Relaxed structures: RuF2I2

In RuF2I2, every Ru atom was replaced by Os or Ir. Each began in the structure of RuF2I2, and the atoms and the lattice relaxed within its symmetry.

RuF2I2 (Cmmm), spin-polarized, relaxed in r2SCAN+rVV10:
{"group": "Cmmm", "cell": {"a": 7.559, "b": 7.743, "c": 3.925}, "sites": [["F", "4i", 0, 0.2444, 0], ["I", "4h", 0.2425, 0, 0.5], ["Ru", "2a", 0, 0, 0]]}

RuF2I2 (Cmmm), spin-polarized, relaxed in rVV10:
{"group": "Cmmm", "cell": {"a": 7.332, "b": 7.556, "c": 3.974}, "sites": [["F", "4g", 0.2338, 0.5, 0], ["I", "4j", 0, 0.2443, 0.5], ["Ru", "2a", 0, 0, 0]]}

OsF2I2 (Cmmm), spin-polarized, relaxed in r2SCAN+rVV10:
{"group": "Cmmm", "cell": {"a": 7.554, "b": 7.832, "c": 3.955}, "sites": [["F", "4i", 0, 0.2437, 0], ["I", "4h", 0.2399, 0, 0.5], ["Os", "2a", 0, 0, 0]]}

OsF2I2 (Cmmm), spin-polarized, relaxed in rVV10:
{"group": "Cmmm", "cell": {"a": 7.549, "b": 7.614, "c": 4.013}, "sites": [["F", "4i", 0, 0.2568, 0], ["I", "4h", 0.2426, 0, 0.5], ["Os", "2a", 0, 0, 0]]}

IrF2I2 (Cmmm), relaxed in rVV10 (doubtful: it relaxed to a cell whose proportions differ from the given one's by over 8%):
{"group": "Cmmm", "cell": {"a": 7.103, "b": 7.459, "c": 3.94}, "sites": [["F", "4g", 0.2153, 0.5, 0], ["I", "4j", 0, 0.2433, 0.5], ["Ir", "2a", 0, 0, 0]]}
